Relaxed structures: Cc Cu2GeSe3(010) on P-4m2 Si3Ge(112) [diamond structure (110)]

2 cells of Cu2GeSe3(010) on 2 of Si3Ge(112), with [101] along [11-1]; the film is strained by −0.7% and −1.5% in the plane and +0.8% along its normal. The learned potential PET-MAD placed the film on the substrate, for up to three pairs of terminations. DFT then relaxed up to 6 Å on each side of the interface, with the rest of the substrate held and the rest of the film rigid, and the same atoms of each slab alone.

The interface (32 Cu, 40 Ge, 8 H, 48 Se and 72 Si atoms), relaxed in r2SCAN+rVV10:
200
Lattice="0 7.7543 0 -10.9406 0 0 0 0 60.48" pbc="T T F"
H -7.36 1.839 6.996
H -1.89 1.839 6.996
H -10.412 3.796 6.981
H -4.942 3.796 6.981
H -7.316 5.804 6.965
H -1.846 5.804 6.965
H -10.456 7.722 7.008
H -4.986 7.722 7.008
Si -8.218 1.865 8.222
Si -2.747 1.865 8.222
Si -9.533 3.798 8.189
Si -4.063 3.798 8.189
Ge -8.224 5.775 8.205
Ge -2.754 5.775 8.205
Si -9.588 7.719 8.224
Si -4.117 7.719 8.224
Si -6.826 1.853 10.109
Si -1.355 1.853 10.109
Ge -10.935 3.818 10.117
Ge -5.465 3.818 10.117
Si -6.844 5.774 10.144
Si -1.374 5.774 10.144
Si -5.474 7.686 10.137
Si -0.004 7.686 10.137
Si -9.567 7.663 12.041
Si -4.096 7.663 12.041
Ge -8.206 1.874 12.06
Ge -2.736 1.874 12.06
Si -9.575 3.836 12.084
Si -4.104 3.836 12.084
Si -8.204 5.747 12.065
Si -2.733 5.747 12.065
Si -6.838 1.885 14.017
Si -1.368 1.885 14.017
Si -5.47 3.805 13.997
Si 0 3.805 13.997
Si -6.838 5.724 13.978
Si -1.368 5.724 13.978
Ge -5.47 7.682 13.997
Ge 0 7.682 13.997
Si -8.205 1.875 15.936
Si -2.735 1.875 15.936
Si -9.573 3.794 15.917
Si -4.103 3.794 15.917
Ge -8.205 5.752 15.936
Ge -2.735 5.752 15.936
Si -9.573 7.71 15.955
Si -4.103 7.71 15.955
Si -6.838 1.865 17.855
Si -1.368 1.865 17.855
Ge -5.47 3.823 17.874
Ge 0 3.823 17.874
Si -6.838 5.781 17.894
Si -1.368 5.781 17.894
Si -5.47 7.7 17.874
Si 0 7.7 17.874
Ge -8.205 1.893 19.813
Ge -2.735 1.893 19.813
Si -9.573 3.851 19.832
Si -4.103 3.851 19.832
Si -8.205 5.77 19.813
Si -2.735 5.77 19.813
Si -9.573 7.69 19.794
Si -4.103 7.69 19.794
Si -6.838 5.76 21.732
Si -1.368 5.76 21.732
Si -6.838 1.922 21.771
Si -1.368 1.922 21.771
Si -5.47 3.841 21.752
Si 0 3.841 21.752
Ge -5.47 7.718 21.752
Ge 0 7.718 21.752
Si -8.205 1.911 23.69
Si -2.735 1.911 23.69
Si -9.573 3.831 23.671
Si -4.103 3.831 23.671
Ge -8.205 5.789 23.69
Ge -2.735 5.789 23.69
Si -9.573 7.746 23.709
Si -4.103 7.746 23.709
Si -6.842 1.891 25.615
Si -1.374 1.881 25.62
Ge -5.466 3.841 25.623
Ge -0.007 3.842 25.623
Si -10.937 7.724 25.625
Si -5.475 7.723 25.623
Si -6.837 5.795 25.657
Si -1.366 5.808 25.652
Si -4.087 7.701 27.529
Ge -8.218 1.874 27.576
Ge -2.743 1.927 27.59
Si -9.554 3.859 27.566
Si -4.137 3.866 27.595
Si -8.219 5.804 27.579
Si -2.746 5.762 27.57
Si -9.618 7.694 27.565
Si -1.303 5.841 29.439
Si -1.262 1.828 29.472
Si -6.743 2.01 29.452
Si -0.021 3.847 29.459
Si -6.776 5.676 29.451
Ge -5.499 7.712 29.46
Si -5.326 3.854 29.611
Ge -10.776 7.694 29.645
Ge -9.478 3.837 31.378
Cu -3.961 3.836 31.384
Ge -3.976 7.701 31.389
Se -7.963 1.904 31.481
Se -2.494 1.915 31.509
Se -2.494 5.747 31.489
Se -7.959 5.764 31.512
Cu -9.353 7.709 31.461
Cu -6.544 1.889 33.407
Cu -1.056 1.885 33.448
Se -10.643 3.835 33.424
Se -5.162 3.812 33.435
Cu -1.069 5.764 33.407
Se -10.639 7.694 33.444
Se -5.172 7.716 33.42
Cu -6.512 5.757 33.453
Ge -9.284 0.06 35.373
Se -7.826 1.911 35.403
Se -2.47 1.855 35.39
Cu -9.303 3.762 35.395
Ge -3.813 3.937 35.369
Se -7.938 5.732 35.386
Se -2.357 5.79 35.403
Cu -3.838 7.639 35.393
Cu -6.572 1.816 37.411
Ge -1.077 1.98 37.439
Se -10.57 3.832 37.409
Se -5.193 3.793 37.406
Cu -1.102 5.693 37.411
Ge -6.547 5.857 37.439
Se -10.664 7.67 37.406
Se -5.1 7.709 37.409
Cu -3.791 3.822 39.344
Cu -9.261 7.699 39.344
Se -7.907 1.883 39.377
Se -2.439 1.884 39.368
Cu -9.259 3.82 39.4
Se -7.91 5.761 39.368
Se -2.437 5.76 39.377
Cu -3.789 7.697 39.4
Cu -1.101 1.819 41.334
Ge -6.547 1.981 41.306
Se -10.662 3.794 41.338
Se -5.1 3.834 41.337
Cu -6.571 5.696 41.334
Ge -1.077 5.858 41.306
Se -10.57 7.711 41.337
Se -5.192 7.671 41.338
Se -7.929 1.855 43.347
Se -2.458 5.732 43.347
Ge -3.812 0.041 43.381
Se -2.365 1.894 43.35
Cu -3.837 3.754 43.352
Ge -9.282 3.919 43.381
Se -7.835 5.771 43.35
Cu -9.308 7.631 43.352
Cu -6.526 1.883 45.285
Cu -1.054 1.881 45.342
Se -10.645 3.823 45.309
Se -5.172 3.822 45.318
Cu -6.524 5.758 45.342
Cu -1.056 5.761 45.285
Se -10.643 7.699 45.318
Se -5.175 7.7 45.309
Ge -9.282 0.043 47.248
Ge -3.812 3.92 47.248
Se -7.835 1.895 47.278
Se -2.457 1.855 47.28
Cu -9.306 3.757 47.275
Se -7.927 5.732 47.28
Se -2.365 5.772 47.278
Cu -3.836 7.635 47.275
Cu -6.566 1.804 49.284
Ge -1.103 1.986 49.327
Se -10.561 3.818 49.295
Se -5.192 3.807 49.292
Cu -1.096 5.681 49.284
Ge -6.573 5.863 49.327
Se -10.662 7.684 49.292
Se -5.09 7.695 49.295
Se -2.474 1.88 51.23
Se -7.944 5.757 51.23
Se -7.906 1.933 51.267
Cu -3.845 3.865 51.31
Se -2.436 5.811 51.267
Cu -9.315 7.743 51.31
Cu -9.427 3.819 51.411
Cu -3.956 7.696 51.411
Cu -0.548 1.905 52.575
Cu -6.018 5.782 52.575
Ge -6.089 1.879 52.731
Ge -0.618 5.756 52.731
Se -5.03 3.812 53.412
Se -10.501 7.689 53.412
Se -10.559 3.842 53.534
Se -5.089 7.719 53.534

The strained slab of Cc Cu2GeSe3(010) alone (32 Cu, 16 Ge and 48 Se atoms), relaxed in r2SCAN+rVV10:
96
Lattice="0 7.7543 0 -10.9406 0 0 0 0 35.84" pbc="T T F"
Se -7.814 1.861 6.747
Se -2.344 5.74 6.748
Se -2.289 1.864 6.852
Se -7.759 5.74 6.853
Ge -8.801 3.793 7.567
Ge -3.332 7.672 7.566
Cu -3.285 3.814 7.655
Cu -8.755 7.689 7.654
Cu -6.672 1.898 8.843
Cu -1.201 5.773 8.844
Cu -1.088 1.903 8.936
Cu -6.558 5.781 8.937
Se -5.192 3.807 9.03
Se -10.649 3.862 9.001
Se -10.662 7.683 9.03
Se -5.179 7.741 9.001
Ge -9.3 0.041 10.947
Ge -3.829 3.918 10.947
Se -7.819 1.878 10.961
Se -2.455 1.856 10.958
Cu -9.293 3.746 10.974
Se -7.925 5.734 10.958
Se -2.349 5.755 10.961
Cu -3.823 7.623 10.974
Cu -6.573 1.804 12.986
Ge -1.078 1.968 13.015
Se -10.571 3.821 12.985
Se -5.194 3.782 12.982
Cu -1.103 5.681 12.986
Ge -6.548 5.846 13.015
Se -10.665 7.659 12.982
Se -5.101 7.698 12.985
Se -2.44 1.873 14.944
Cu -3.792 3.81 14.92
Se -7.911 5.75 14.944
Cu -9.262 7.688 14.92
Se -7.908 1.871 14.953
Cu -9.26 3.808 14.976
Se -2.438 5.748 14.953
Cu -3.79 7.685 14.976
Cu -1.102 1.807 16.91
Ge -6.548 1.97 16.883
Se -10.663 3.782 16.914
Se -5.101 3.822 16.913
Cu -6.572 5.684 16.91
Ge -1.078 5.847 16.883
Se -10.571 7.699 16.913
Se -5.193 7.659 16.914
Se -7.929 1.843 18.923
Se -2.365 1.882 18.926
Cu -3.838 3.743 18.928
Se -2.459 5.72 18.923
Se -7.836 5.759 18.926
Cu -9.308 7.62 18.928
Ge -3.813 0.03 18.956
Ge -9.283 3.907 18.956
Cu -6.527 1.872 20.861
Cu -1.055 1.869 20.918
Se -10.646 3.811 20.885
Se -5.173 3.81 20.894
Cu -6.525 5.747 20.918
Cu -1.057 5.749 20.861
Se -10.643 7.687 20.894
Se -5.176 7.688 20.885
Ge -9.283 0.031 22.824
Ge -3.813 3.908 22.824
Se -2.458 1.843 22.856
Se -7.836 1.883 22.854
Cu -9.307 3.746 22.851
Se -7.928 5.721 22.856
Se -2.365 5.761 22.854
Cu -3.837 7.623 22.851
Cu -6.567 1.792 24.86
Ge -1.104 1.974 24.903
Se -10.562 3.806 24.871
Se -5.193 3.795 24.868
Cu -1.097 5.669 24.86
Ge -6.574 5.851 24.903
Se -10.663 7.673 24.868
Se -5.091 7.683 24.871
Se -7.907 1.922 26.843
Se -2.475 1.868 26.806
Se -7.945 5.745 26.806
Se -2.437 5.799 26.843
Cu -3.846 3.854 26.886
Cu -9.316 7.731 26.886
Cu -9.427 3.807 26.987
Cu -3.957 7.684 26.987
Cu -0.549 1.893 28.151
Cu -6.019 5.77 28.151
Ge -6.09 1.867 28.307
Ge -0.619 5.745 28.307
Se -5.031 3.801 28.988
Se -10.502 7.678 28.988
Se -10.56 3.83 29.11
Se -5.09 7.708 29.11
